Relaxed point defects in Bi2Si3O9 (P63/m)

Each is one defect in a periodic cell, named by the atoms that it adds and removes. Nearby atoms may have rearranged, and its site needn't be the most stable one. Unless it was free, the lattice is the bulk crystal's, which may come from another functional.

O in place of one Bi atom (Bi11O55Si18, charge -2, atomic moments summing to 0.9 μB), loosely relaxed in r2SCAN:
84
Lattice="0 0 9.5099 10.2653 5.9267 0 0 11.8534 0" pbc="T T T"
Bi 3.424 9.885 0.225
Bi 6.812 15.717 0.295
O 5.885 6.319 1.028
O 1.77 7.939 1.036
O 5.916 9.391 1.02
O 2.575 12.242 1.023
O 5.298 13.879 1.014
O 9.334 15.365 1.035
O 9.411 12.414 1.138
O 2.648 3.339 1.215
O 8.427 7.82 1.15
O 0.448 1.415 2.38
O 1.957 5.59 2.391
Si 5.1 6.313 2.44
Si 2.241 7.185 2.381
Si 9.082 7.178 2.443
O 3.881 7.4 2.442
Si 6.315 10.21 2.355
O 1.024 10.69 2.411
O 7.852 10.724 2.384
O 5.339 11.54 2.373
Si 1.677 12.207 2.365
Si 8.538 12.214 2.444
Si 5.679 13.152 2.389
Si 9.733 16.091 2.406
Si 2.91 4.257 2.47
O 8.772 5.571 2.546
O 4.455 4.81 2.555
O 7.311 13.293 2.559
O 6.065 6.44 3.722
O 1.714 7.901 3.727
O 5.941 9.402 3.707
O 2.565 12.306 3.716
O 5.093 13.886 3.707
O 9.369 15.245 3.735
O 8.653 7.945 3.805
O 9.415 12.215 3.808
O 2.485 3.534 3.861
Bi 3.413 9.873 4.446
Bi 0.036 3.916 4.485
Bi 6.858 4.016 4.518
Bi 0.001 7.848 5.041
Bi 6.881 7.981 5.039
Bi 3.4 13.809 5.033
O 1.668 9.746 5.734
O 4.252 11.399 5.724
O 0.903 2.451 5.82
O 5.101 3.945 5.792
O 0.805 5.448 5.829
O 7.726 5.526 5.816
O 4.392 8.463 5.77
O 8.482 9.809 5.754
O 7.718 14.367 5.793
O 2.441 7.107 6.938
O 1.527 12.087 6.93
O 6.401 10.435 7.023
Si 4.599 4.688 7.136
Si 1.728 5.627 7.146
O 4.95 6.288 7.08
Si 3.974 7.614 7.077
Si 1.179 10.514 7.07
Si 8.059 10.629 7.08
Si 5.145 11.468 7.071
O 8.321 12.232 7.073
O 5.779 12.991 7.068
Si 7.316 13.538 7.11
O 9.803 16.297 7.125
Si 0.63 1.606 7.18
O 2.96 4.542 7.157
Si 8.604 5.56 7.181
O 9.316 7.047 7.246
O 9.572 10.114 8.084
O 1.715 9.826 8.421
O 4.271 11.348 8.411
O 1.191 2.251 8.509
O 5.11 3.975 8.479
O 7.687 5.463 8.505
O 0.907 5.765 8.512
O 4.31 8.357 8.466
O 7.685 14.288 8.48
O 8.254 9.989 8.648
Bi 3.262 2.024 9.241
Bi 0.011 7.782 9.267
Bi 6.832 7.794 9.325

O in place of one Bi atom (Bi11O55Si18, charge -4, atomic moments summing to 0.9 μB), loosely relaxed in r2SCAN:
84
Lattice="0 0 9.5099 10.2653 5.9267 0 0 11.8534 0" pbc="T T T"
Bi 3.434 9.849 0.203
Bi 6.752 4.008 0.281
O 5.968 6.306 1.047
O 1.756 7.952 1.034
O 5.889 9.424 1.043
O 2.549 12.254 1.052
O 9.385 12.452 1.146
O 5.211 13.884 1.058
O 9.316 15.389 1.06
O 2.635 3.394 1.172
O 8.427 7.86 1.201
O 0.428 1.406 2.427
O 1.972 5.6 2.409
Si 5.152 6.314 2.418
Si 2.267 7.194 2.361
O 3.903 7.393 2.395
Si 6.295 10.232 2.377
O 1.002 10.691 2.444
O 7.827 10.752 2.398
O 5.312 11.553 2.412
Si 1.658 12.201 2.396
Si 8.509 12.247 2.445
Si 5.641 13.167 2.414
Si 9.707 16.09 2.442
Si 2.927 4.263 2.46
Si 9.055 7.182 2.479
O 4.467 4.813 2.563
O 8.754 5.575 2.571
O 7.274 13.315 2.552
O 1.738 7.944 3.691
O 5.934 9.42 3.732
O 2.562 12.293 3.736
O 2.514 3.486 3.82
O 6.035 6.468 3.762
O 8.622 7.924 3.849
O 9.384 12.24 3.802
O 5.095 13.878 3.76
O 9.359 15.234 3.762
Bi 0.03 3.967 4.479
Bi 3.442 9.871 4.46
Bi 6.804 3.941 4.584
Bi 3.367 1.949 5.071
Bi 0.082 7.801 5.052
Bi 6.867 8.02 5.096
O 1.041 5.62 5.495
O 1.692 9.749 5.742
O 8.523 9.816 5.748
O 4.314 11.351 5.747
O 0.945 2.43 5.773
O 4.998 3.89 5.831
O 7.681 5.486 5.829
O 4.288 8.384 5.752
O 7.705 14.293 5.83
O 1.533 12.096 6.906
O 2.269 7.061 6.982
O 6.526 10.4 7.012
Si 4.422 4.653 7.148
Si 1.441 5.474 7.141
O 4.781 6.235 7.059
Si 3.801 7.556 7.067
Si 1.186 10.526 7.061
Si 5.258 11.38 7.083
O 5.81 12.939 7.119
O 9.812 16.295 7.082
Si 0.625 1.621 7.152
O 2.791 4.458 7.163
Si 8.606 5.546 7.154
O 9.318 7.033 7.159
O 8.384 12.207 7.243
Si 7.347 13.475 7.183
Si 8.387 10.521 7.262
O 10.233 10.476 7.332
O 4.204 8.343 8.42
O 1.682 9.871 8.44
O 4.324 11.284 8.406
O 1.153 2.203 8.522
O 4.994 3.989 8.502
O 7.731 5.457 8.493
O 7.649 14.339 8.503
O 1.032 5.867 8.692
O 8.279 9.719 8.653
Bi 6.994 8.082 9.211
Bi 3.244 2.016 9.25
Bi 10.245 13.748 9.272

Si in place of one O atom (Bi12O53Si19, charge +2), loosely relaxed in r2SCAN:
84
Lattice="0 0 9.5099 10.2653 5.9267 0 0 11.8534 0" pbc="T T T"
Bi 0.038 3.923 0.249
Bi 3.443 9.883 0.193
Bi 6.791 3.941 0.329
O 2.509 3.473 1.02
O 8.609 7.886 0.996
O 1.695 7.962 1.021
O 5.961 9.373 1.032
O 2.615 12.273 1.036
O 9.329 12.328 0.974
O 9.32 15.325 1.043
O 6.002 6.346 1.075
O 5.14 13.867 1.057
Si 2.226 7.223 2.348
Si 9.08 7.158 2.348
O 3.865 7.382 2.346
Si 8.494 12.299 2.343
O 0.459 1.412 2.387
Si 2.866 4.267 2.381
O 4.412 4.775 2.437
O 1.902 5.612 2.367
O 8.738 5.579 2.448
Si 5.069 6.288 2.384
Si 6.299 10.186 2.372
O 1.016 10.695 2.368
O 7.855 10.751 2.441
O 5.336 11.517 2.378
Si 1.699 12.19 2.36
Si 5.628 13.121 2.395
O 7.264 13.346 2.44
Si 9.733 16.114 2.383
Bi 10.089 9.898 3.396
O 8.576 8.031 3.644
O 9.478 12.278 3.641
O 2.362 3.435 3.695
O 1.758 7.942 3.719
O 5.925 9.388 3.724
O 2.566 12.267 3.725
O 5.109 13.853 3.741
O 9.357 15.296 3.726
O 5.94 6.359 3.754
Bi 3.416 9.891 4.454
Bi 6.838 15.777 4.528
Bi 6.704 7.84 4.995
Bi 0.03 7.966 5.009
Bi 3.418 13.807 4.983
O 1.636 9.817 5.728
O 4.262 11.423 5.745
O 5.099 3.85 5.818
O 7.654 5.486 5.791
O 4.398 8.377 5.752
O 7.787 14.327 5.806
Si 9.947 10.073 5.916
O 0.76 5.395 5.997
O 0.525 2.759 6.203
O 6.518 10.427 6.88
O 1.414 12.208 6.934
Si 5.224 11.467 7.047
O 4.946 6.225 7.093
O 2.429 7.085 7.053
Si 3.994 7.568 7.1
Si 1.139 10.585 7.066
O 5.837 12.991 7.082
O 9.768 16.309 7.122
O 2.966 4.473 7.152
Si 4.613 4.621 7.152
Si 8.502 5.494 7.17
Si 1.805 5.596 7.247
Si 7.361 13.564 7.166
Si 0.411 1.579 7.326
O 9.135 7.019 7.274
Si 8.102 10.658 7.264
O 8.376 12.26 7.275
O 4.357 8.364 8.448
O 1.707 9.922 8.416
O 4.4 11.33 8.426
O 5.067 3.906 8.522
O 7.596 5.412 8.494
O 7.703 14.37 8.51
O 0.931 5.529 8.584
O 8.415 9.833 8.603
O 0.909 2.22 8.705
Bi 10.216 13.864 9.247
Bi 6.834 7.851 9.257
Bi 3.431 13.823 9.262

Si in place of one O atom (Bi12O53Si19, charge +4), loosely relaxed in r2SCAN:
84
Lattice="0 0 9.5099 10.2653 5.9267 0 0 11.8534 0" pbc="T T T"
Bi 3.444 9.917 0.233
Bi 6.881 15.748 0.177
Bi 10.237 9.931 0.264
O 2.479 3.497 0.994
O 1.707 7.903 1.021
O 9.368 12.263 0.975
O 2.592 12.354 1.05
O 5.18 13.874 1.045
O 9.345 15.429 1.024
O 6.082 6.311 1.098
O 5.903 9.438 1.112
O 8.461 8.146 1.463
Si 2.962 4.23 2.33
O 4.479 4.737 2.296
Si 5.088 6.258 2.349
O 3.876 7.339 2.305
Si 2.245 7.254 2.378
O 1.033 10.782 2.394
Si 1.71 12.284 2.396
Si 8.525 12.253 2.36
Si 5.691 13.129 2.381
O 7.326 13.347 2.397
Si 9.742 16.209 2.39
O 0.51 1.548 2.523
O 1.925 5.587 2.5
O 8.798 5.707 2.548
Si 6.312 10.208 2.473
O 7.861 10.755 2.536
O 5.342 11.542 2.464
Si 9.152 7.287 2.625
O 9.571 12.385 3.62
O 2.547 3.491 3.727
O 1.779 8.003 3.719
O 2.624 12.296 3.742
O 5.203 13.89 3.732
O 9.351 15.361 3.71
O 5.846 6.312 3.779
O 5.876 9.377 3.797
Bi 0.496 4.555 4.031
O 8.777 7.912 4.172
Bi 3.311 10.029 4.366
Bi 6.852 15.74 4.454
Bi 0.04 8.091 5.029
Bi 3.583 13.784 5.041
Bi 6.158 7.787 5.191
O 5.076 3.863 5.745
O 1.043 5.673 5.656
Si 9.041 8.499 5.68
O 1.611 9.909 5.689
O 7.814 14.26 5.723
O 7.566 5.458 5.784
O 4.132 8.373 5.808
O 4.214 11.433 5.762
O 0.431 2.726 5.946
O 9.163 7.159 6.88
O 6.36 10.267 6.949
O 8.344 11.979 6.907
O 4.864 6.257 7.027
O 1.495 12.265 6.955
O 5.875 12.909 7.03
Si 7.434 13.389 7.032
O 2.936 4.448 7.119
Si 4.583 4.626 7.083
Si 8.484 5.523 7.078
Si 1.738 5.554 7.13
Si 7.99 10.397 7.06
Si 1.183 10.637 7.068
Si 5.172 11.427 7.071
O 9.807 16.448 7.081
Si 0.549 1.673 7.236
Si 3.87 7.574 7.232
O 2.342 7.065 7.35
O 0.681 5.364 8.314
O 5.122 3.922 8.428
O 8.535 9.698 8.402
O 1.727 9.928 8.394
O 7.818 14.185 8.396
O 7.742 5.536 8.487
O 4.399 8.39 8.508
O 4.345 11.389 8.454
O 0.832 2.319 8.636
Bi 3.474 13.828 9.274
Bi 10.222 13.885 9.279
Bi 6.857 7.92 9.459

Si in place of one O atom (Bi12O53Si19, charge +6), loosely relaxed in r2SCAN:
84
Lattice="0 0 9.5099 10.2653 5.9267 0 0 11.8534 0" pbc="T T T"
Bi 3.273 10.002 0.177
Bi 6.861 15.688 0.196
Bi 0.055 4.069 0.259
O 9.45 15.612 0.644
O 5.656 6.191 0.749
O 2.625 12.272 1
O 5.24 13.948 0.996
O 2.59 3.497 1.099
O 1.546 8.083 1.087
O 9.363 12.603 1.123
O 6.165 9.106 1.435
O 8.183 7.639 1.459
Si 9.913 15.948 2.138
Si 4.93 6.382 2.184
O 3.771 7.493 2.182
O 1.866 5.643 2.346
Si 2.144 7.266 2.34
O 5.35 11.688 2.349
O 0.473 1.352 2.363
Si 2.869 4.331 2.45
O 1.142 10.629 2.369
Si 1.773 12.164 2.362
Si 5.69 13.341 2.403
Si 9.211 6.876 2.543
Si 6.024 10.309 2.476
O 7.296 13.453 2.535
O 4.406 4.923 2.643
Si 7.117 8.146 2.648
Si 8.895 13.146 2.557
O 8.917 5.31 2.677
O 9.526 14.64 3.059
O 6.105 6.989 3.18
O 6.812 9.581 3.656
O 2.622 12.287 3.717
O 5.1 14.015 3.727
O 2.41 3.533 3.794
O 8.455 7.77 3.757
O 1.816 7.881 3.814
O 9.39 12.244 3.81
Bi 6.712 3.934 4.503
Bi 0.22 4.042 4.469
Bi 3.316 9.867 4.546
Bi 3.37 1.948 5.066
Bi 0.15 7.707 5.151
O 7.64 5.613 5.747
Bi 7.349 7.995 5.688
O 1.563 9.929 5.675
O 4.256 11.4 5.75
O 7.754 14.378 5.681
O 0.926 2.51 5.797
O 5.051 4.021 5.762
O 0.901 5.577 5.794
O 4.363 8.449 5.8
O 8.653 9.731 5.969
O 9.154 7.136 7.029
O 8.392 12.221 7
O 5.84 12.987 7.029
Si 7.372 13.529 7.015
Si 0.497 1.736 7.144
Si 8.54 5.548 7.1
O 2.406 7.124 7.137
Si 3.947 7.645 7.12
O 6.427 10.396 7.087
Si 1.126 10.641 7.066
Si 5.172 11.48 7.087
O 1.423 12.235 7.143
O 9.759 16.359 7.116
O 2.98 4.527 7.187
Si 4.615 4.685 7.162
Si 1.781 5.603 7.182
O 4.977 6.318 7.236
Si 8.058 10.642 7.223
O 1.695 9.822 8.337
O 5.132 3.871 8.444
O 7.595 5.564 8.42
O 7.785 14.33 8.362
O 0.817 2.504 8.52
O 0.845 5.546 8.491
O 4.39 8.402 8.504
O 4.303 11.429 8.452
O 8.501 9.989 8.625
Bi 6.482 7.53 8.926
Bi 10.24 13.872 9.093
Bi 3.44 2.046 9.249

Si in place of one O atom (Bi12O53Si19, charge -2), loosely relaxed in r2SCAN:
84
Lattice="0 0 9.5099 10.2653 5.9267 0 0 11.8534 0" pbc="T T T"
Bi 0.056 3.932 0.284
Bi 6.783 4.103 0.317
Bi 3.437 9.856 0.291
O 5.934 9.509 0.849
O 9.379 12.238 0.873
O 6.044 6.462 0.986
O 1.74 7.888 1.025
O 8.586 7.951 1.03
O 2.433 3.371 1.069
O 2.604 12.264 1.068
O 5.131 13.815 1.063
O 9.397 15.218 1.067
O 4.461 4.767 2.054
O 7.87 10.689 2.239
O 0.466 1.392 2.325
Si 2.945 4.246 2.325
O 8.794 5.547 2.265
Si 5.154 6.249 2.325
Si 9.091 7.155 2.342
Si 6.313 10.144 2.286
Si 8.542 12.203 2.253
O 7.312 13.268 2.312
O 1.965 5.569 2.354
Si 2.279 7.17 2.373
O 3.912 7.324 2.355
O 1.056 10.678 2.39
O 5.352 11.481 2.418
Si 1.702 12.198 2.399
Si 5.677 13.086 2.396
Si 9.769 16.079 2.373
O 5.835 9.099 3.414
O 9.593 12.388 3.454
O 2.804 3.51 3.734
O 6.007 6.084 3.657
O 8.628 7.814 3.72
O 1.802 7.934 3.721
O 2.568 12.301 3.758
O 5.214 13.802 3.76
O 9.382 15.35 3.756
Bi 10.199 9.868 4.383
Bi 3.445 9.891 4.538
Bi 6.858 15.805 4.525
Bi 3.457 1.998 5.034
Bi 10.258 13.752 4.961
Bi 6.897 8.061 5.062
Si 7.859 10.564 5.211
O 0.87 5.531 5.705
O 0.928 2.486 5.792
O 4.34 8.441 5.835
O 1.69 9.838 5.806
O 7.779 14.15 5.798
O 5.145 3.842 5.871
O 7.689 5.308 5.91
O 4.365 11.356 5.863
Si 0.534 1.655 7.109
O 2.954 4.465 7.069
Si 4.588 4.652 7.149
Si 1.723 5.545 7.065
O 4.898 6.251 7.122
O 9.258 7.031 7.08
O 2.392 7.06 7.112
Si 3.938 7.582 7.138
O 1.512 12.173 7.117
Si 8.596 5.519 7.199
Si 1.203 10.571 7.159
Si 7.33 13.589 7.244
O 9.84 16.313 7.228
Si 5.116 11.531 7.284
O 5.768 13.05 7.261
Si 7.931 10.73 7.396
O 6.295 10.506 7.715
O 8.274 12.326 7.733
O 0.868 5.445 8.433
O 7.663 14.643 8.409
O 0.906 2.403 8.495
O 4.295 8.362 8.501
O 1.715 9.832 8.498
O 8.601 9.752 8.509
O 4.062 11.496 8.514
O 5.03 4.011 8.564
O 7.752 5.582 8.578
Bi 0.008 7.871 9.215
Bi 6.89 7.967 9.179
Bi 3.405 13.788 9.272

Si in place of one O atom (Bi12O53Si19, charge -4), loosely relaxed in r2SCAN:
84
Lattice="0 0 9.5099 10.2653 5.9267 0 0 11.8534 0" pbc="T T T"
Bi 6.766 4.183 0.308
Bi 10.263 9.767 0.342
Bi 3.485 9.853 0.328
O 5.754 9.673 0.817
O 5.945 6.315 0.881
O 9.332 12.265 0.907
O 1.763 7.816 1.011
O 8.877 8.02 1.047
O 5.138 13.933 1.011
O 2.364 3.296 1.082
O 2.696 12.245 1.076
O 9.473 15.246 1.068
O 4.37 4.673 2.016
O 7.722 10.764 2.234
Si 2.866 4.185 2.329
O 8.92 5.61 2.263
Si 5.133 6.124 2.26
Si 6.137 10.271 2.262
Si 8.474 12.235 2.271
O 7.297 13.372 2.311
O 0.652 1.383 2.414
O 1.908 5.517 2.354
Si 2.277 7.107 2.369
O 3.913 7.224 2.375
Si 9.267 7.219 2.384
O 1.151 10.653 2.402
O 5.27 11.67 2.388
Si 1.827 12.156 2.427
Si 5.661 13.231 2.362
Si 9.838 16.105 2.373
O 5.574 9.362 3.446
O 9.485 12.382 3.506
O 6.005 5.903 3.571
O 2.722 3.47 3.748
O 1.789 7.871 3.701
O 5.194 13.958 3.718
O 9.431 15.377 3.75
O 8.814 7.838 3.779
O 2.713 12.251 3.771
Bi 10.074 9.743 4.358
Bi 6.864 3.964 4.477
Bi 3.56 9.882 4.489
Bi 0.008 7.812 4.969
Bi 3.464 2.016 5.05
Si 7.744 10.437 5.232
Bi 6.828 7.981 5.542
O 0.822 5.544 5.718
O 0.989 2.449 5.782
O 5.109 3.846 5.834
O 1.699 9.788 5.815
O 7.781 14.099 5.768
O 7.682 5.26 5.934
O 4.383 8.427 5.864
O 4.441 11.354 5.855
O 9.314 6.996 7.023
Si 0.581 1.617 7.093
O 2.904 4.443 7.062
Si 4.54 4.617 7.131
Si 1.68 5.553 7.069
O 4.838 6.203 7.119
O 2.392 7.06 7.114
O 1.546 12.129 7.12
Si 8.613 5.509 7.195
Si 3.94 7.566 7.157
Si 1.219 10.518 7.156
Si 7.346 13.618 7.237
O 9.846 16.299 7.24
Si 5.132 11.569 7.296
O 5.768 13.096 7.275
Si 7.946 10.761 7.384
O 8.288 12.354 7.736
O 6.324 10.606 7.797
O 0.848 5.46 8.442
O 7.673 14.707 8.361
O 0.909 2.375 8.485
O 5.017 3.982 8.531
O 4.318 8.342 8.515
O 1.719 9.792 8.501
O 8.598 9.752 8.486
O 4.041 11.506 8.49
O 7.781 5.641 8.575
Bi 6.879 8.045 8.915
Bi 0.027 7.843 9.222
Bi 3.399 13.791 9.247

Si in place of one O atom (Bi12O53Si19, charge +3, atomic moments summing to 0.7 μB), loosely relaxed in r2SCAN:
84
Lattice="0 0 9.5099 10.2653 5.9267 0 0 11.8534 0" pbc="T T T"
Bi 3.452 9.891 0.234
Bi 6.87 15.741 0.155
Bi 0.009 4.02 0.272
O 2.483 3.51 0.989
O 1.773 7.976 0.994
O 9.418 12.326 0.999
O 5.139 13.87 1.038
O 9.359 15.429 1.025
O 6.044 6.286 1.051
O 5.898 9.422 1.104
O 2.568 12.357 1.065
O 8.417 8.129 1.53
Si 2.931 4.276 2.331
O 4.472 4.75 2.347
Si 5.104 6.261 2.349
Si 2.291 7.278 2.346
O 3.928 7.389 2.34
Si 8.509 12.296 2.334
O 1.984 5.653 2.371
O 1.028 10.781 2.409
O 5.347 11.539 2.447
Si 1.694 12.286 2.416
Si 5.66 13.135 2.373
O 7.295 13.371 2.354
Si 9.743 16.199 2.399
O 0.477 1.532 2.547
Si 6.324 10.208 2.453
O 7.867 10.782 2.456
O 8.784 5.683 2.558
Si 9.12 7.268 2.683
O 2.502 3.505 3.704
O 5.938 6.333 3.735
O 1.77 8.012 3.683
O 9.467 12.402 3.664
O 5.186 13.885 3.731
O 9.357 15.338 3.712
O 5.952 9.395 3.804
O 2.613 12.306 3.755
Bi 0.266 4.519 3.984
O 8.744 7.847 4.237
Bi 3.348 10.032 4.389
Bi 6.868 15.728 4.464
Bi 0.069 8.064 5.041
Bi 3.517 13.867 5.016
Bi 6.25 7.785 5.196
O 1.015 5.646 5.59
Si 9.163 8.686 5.608
O 5.07 3.869 5.717
O 1.633 9.907 5.7
O 7.817 14.242 5.729
O 7.56 5.436 5.803
O 4.175 8.368 5.782
O 4.226 11.428 5.77
O 0.524 2.671 6.036
O 9.163 7.137 6.935
O 8.348 11.969 6.924
O 4.867 6.249 7.013
O 6.36 10.268 6.983
O 1.496 12.231 7.049
Si 7.444 13.378 7.043
O 2.936 4.443 7.076
Si 4.581 4.623 7.062
Si 1.721 5.535 7.054
Si 8.502 5.54 7.083
Si 7.992 10.386 7.103
Si 1.179 10.612 7.083
Si 5.17 11.429 7.082
O 5.885 12.903 7.06
O 9.803 16.417 7.08
Si 3.872 7.569 7.192
Si 0.505 1.617 7.307
O 2.342 7.046 7.278
O 0.694 5.339 8.27
O 5.118 3.915 8.404
O 1.711 9.878 8.404
O 7.835 14.181 8.402
O 7.749 5.516 8.495
O 4.377 8.369 8.489
O 8.509 9.736 8.481
O 4.328 11.383 8.456
O 0.789 2.269 8.714
Bi 3.427 13.822 9.265
Bi 10.262 13.925 9.254
Bi 6.892 7.908 9.458

Si in place of one O atom (Bi12O53Si19, charge +1, atomic moments summing to 0.7 μB), loosely relaxed in r2SCAN:
84
Lattice="0 0 9.5099 10.2653 5.9267 0 0 11.8534 0" pbc="T T T"
Bi 3.435 9.875 0.187
Bi 0.011 3.954 0.327
Bi 6.769 3.956 0.328
O 9.344 12.304 0.937
O 2.525 3.488 1.008
O 1.705 7.923 1.023
O 8.606 7.883 0.977
O 5.888 9.37 1.013
O 2.619 12.253 1.042
O 9.335 15.287 1.046
O 6.045 6.402 1.061
O 5.098 13.907 1.1
O 4.5 4.803 2.349
Si 9.083 7.137 2.317
O 3.884 7.399 2.346
Si 6.252 10.211 2.335
O 7.77 10.791 2.335
Si 8.492 12.274 2.303
O 0.461 1.378 2.36
Si 2.966 4.252 2.363
O 1.975 5.583 2.4
O 8.741 5.555 2.388
Si 5.111 6.329 2.362
Si 2.247 7.199 2.356
O 1.026 10.675 2.375
O 5.277 11.533 2.358
Si 1.709 12.173 2.371
Si 5.64 13.125 2.395
O 7.275 13.351 2.374
Si 9.739 16.094 2.372
Bi 10.13 9.841 3.457
O 8.588 7.953 3.641
O 9.478 12.308 3.596
O 2.658 3.389 3.681
O 5.963 6.391 3.744
O 1.762 7.925 3.718
O 5.914 9.401 3.692
O 2.575 12.261 3.735
O 9.348 15.318 3.735
O 5.215 13.8 3.804
Bi 3.399 9.881 4.457
Bi 6.845 15.785 4.533
Bi 0.01 7.936 4.973
Bi 6.76 7.891 4.972
Bi 3.482 13.787 5.012
O 4.399 8.376 5.73
O 1.623 9.824 5.723
O 5.105 3.85 5.835
O 7.656 5.501 5.791
O 4.27 11.376 5.754
O 7.779 14.322 5.811
Si 9.863 10.071 5.934
O 0.686 5.406 6.028
O 0.483 2.786 6.266
O 6.521 10.422 6.912
O 1.39 12.216 6.937
O 2.415 7.08 6.989
O 2.941 4.479 7.135
O 4.924 6.224 7.09
Si 3.978 7.57 7.07
Si 1.127 10.591 7.06
Si 5.22 11.446 7.058
O 5.821 12.979 7.074
O 9.755 16.317 7.125
Si 4.589 4.625 7.156
Si 8.492 5.504 7.176
Si 1.773 5.603 7.24
Si 7.34 13.567 7.173
O 9.122 7.026 7.311
Si 8.099 10.663 7.337
O 8.357 12.273 7.305
Si 0.403 1.592 7.369
O 4.321 8.36 8.426
O 1.694 9.927 8.41
O 4.4 11.325 8.439
O 5.035 3.921 8.534
O 7.575 5.413 8.489
O 7.663 14.386 8.511
O 0.968 5.584 8.623
O 8.317 9.906 8.739
O 0.903 2.186 8.767
Bi 6.842 7.899 9.231
Bi 10.241 13.839 9.234
Bi 3.394 1.966 9.27

Si in place of one O atom (Bi12O53Si19, charge +5, atomic moments summing to 0.6 μB), loosely relaxed in r2SCAN:
84
Lattice="0 0 9.5099 10.2653 5.9267 0 0 11.8534 0" pbc="T T T"
Bi 0.08 4.07 0.243
Bi 3.276 9.981 0.178
Bi 6.854 15.731 0.199
O 5.647 6.212 0.709
O 9.427 15.61 0.699
O 2.664 12.267 1.007
O 5.253 13.976 1.006
O 2.603 3.501 1.069
O 1.546 8.09 1.127
O 9.384 12.602 1.162
O 8.198 7.572 1.432
O 6.212 9.062 1.435
Si 4.962 6.378 2.164
O 3.787 7.478 2.195
Si 9.937 15.95 2.178
O 1.881 5.632 2.325
O 5.727 11.684 2.253
O 0.489 1.33 2.357
Si 2.884 4.322 2.43
Si 2.162 7.25 2.359
O 1.179 10.615 2.353
Si 1.794 12.157 2.356
Si 5.781 13.313 2.376
O 7.361 13.699 2.502
O 4.425 4.914 2.612
Si 9.215 6.878 2.562
Si 7.126 8.18 2.607
Si 5.603 10.152 2.563
Si 8.896 13.178 2.577
O 8.96 5.308 2.759
O 9.613 14.638 3.11
O 6.162 6.939 3.152
O 8.476 7.835 3.718
O 6.669 9.471 3.674
O 2.64 12.259 3.717
O 5.148 13.942 3.72
O 2.43 3.509 3.762
O 9.337 12.258 3.838
O 1.841 7.816 3.855
Bi 6.726 3.935 4.518
Bi 0.158 4.025 4.484
Bi 3.265 9.875 4.551
Bi 3.414 13.816 5.032
Bi 0.145 7.705 5.177
Bi 7.085 8.135 5.569
O 5.02 3.987 5.731
O 7.58 5.661 5.737
O 1.503 9.885 5.74
O 7.751 14.389 5.72
O 0.919 2.515 5.793
O 0.863 5.553 5.823
O 4.446 8.43 5.779
O 4.263 11.381 5.751
O 8.587 9.755 5.908
O 8.385 12.221 7.028
Si 7.37 13.533 7.049
Si 0.478 1.737 7.141
Si 4.608 4.669 7.135
Si 8.496 5.637 7.08
O 2.427 7.126 7.084
O 9.149 7.175 7.062
Si 3.981 7.619 7.101
O 6.423 10.377 7.087
Si 1.055 10.647 7.102
Si 5.167 11.47 7.089
O 1.403 12.23 7.14
O 5.842 12.972 7.051
O 9.688 16.401 7.126
O 2.973 4.52 7.181
Si 1.783 5.609 7.179
O 4.971 6.286 7.185
Si 8.063 10.635 7.206
O 5.142 3.848 8.407
O 7.567 5.615 8.417
O 1.622 9.848 8.394
O 4.292 11.411 8.446
O 7.78 14.322 8.403
O 0.846 2.522 8.501
O 0.879 5.579 8.515
O 4.392 8.399 8.477
O 8.54 9.969 8.585
Bi 6.552 7.621 8.983
Bi 10.227 13.878 9.131
Bi 3.487 2.039 9.247

Si in place of one O atom (Bi12O53Si19, charge -1, atomic moments summing to 0.5 μB), loosely relaxed in r2SCAN:
84
Lattice="0 0 9.5099 10.2653 5.9267 0 0 11.8534 0" pbc="T T T"
Bi 0.094 3.932 0.285
Bi 6.789 4.127 0.317
Bi 3.412 9.84 0.263
O 5.924 9.522 0.828
O 6.058 6.492 1.008
O 1.741 7.883 0.993
O 8.599 7.952 1.03
O 9.439 12.25 0.956
O 2.482 3.404 1.071
O 2.602 12.259 1.075
O 5.135 13.831 1.085
O 9.394 15.226 1.072
O 4.498 4.811 2.151
O 7.861 10.682 2.245
O 0.47 1.393 2.347
Si 2.974 4.259 2.349
O 8.786 5.543 2.282
Si 5.141 6.323 2.323
Si 9.098 7.149 2.337
Si 2.262 7.178 2.349
O 3.891 7.375 2.334
Si 6.304 10.15 2.265
Si 8.541 12.19 2.292
O 7.32 13.266 2.322
O 1.98 5.574 2.369
O 1.049 10.677 2.414
O 5.352 11.486 2.431
Si 1.706 12.192 2.411
Si 5.685 13.09 2.407
Si 9.763 16.074 2.386
O 5.828 9.101 3.391
O 9.481 12.304 3.599
O 2.807 3.499 3.744
O 5.977 6.249 3.697
O 8.608 7.793 3.722
O 1.762 7.937 3.688
O 2.582 12.292 3.766
O 5.244 13.805 3.783
O 9.364 15.324 3.762
Bi 10.257 9.832 4.373
Bi 3.446 9.91 4.522
Bi 6.882 15.727 4.553
Bi 6.807 7.911 4.932
Bi 0.03 7.825 4.975
Bi 3.468 13.844 5.041
Si 7.874 10.457 5.222
O 0.864 5.512 5.704
O 0.94 2.482 5.793
O 4.353 8.382 5.756
O 1.698 9.821 5.805
O 7.754 14.144 5.803
O 5.169 3.826 5.894
O 7.668 5.392 5.855
O 4.381 11.34 5.856
Si 0.54 1.656 7.116
O 2.963 4.462 7.063
Si 1.728 5.536 7.062
O 4.913 6.25 7.096
O 2.395 7.052 7.083
O 9.255 7.059 7.08
Si 3.941 7.577 7.097
Si 1.179 10.567 7.143
O 1.503 12.166 7.105
Si 4.595 4.65 7.158
Si 8.581 5.552 7.166
O 9.809 16.327 7.161
Si 5.115 11.512 7.284
O 5.759 13.037 7.268
Si 7.306 13.598 7.262
Si 7.95 10.745 7.421
O 6.314 10.495 7.69
O 8.277 12.342 7.717
O 0.869 5.447 8.428
O 4.295 8.389 8.44
O 7.649 14.651 8.414
O 0.929 2.405 8.496
O 7.731 5.592 8.543
O 1.663 9.829 8.494
O 8.615 9.764 8.523
O 4.058 11.479 8.506
O 5.025 4.03 8.584
Bi 6.909 7.986 9.177
Bi 10.262 13.804 9.222
Bi 3.413 13.785 9.288
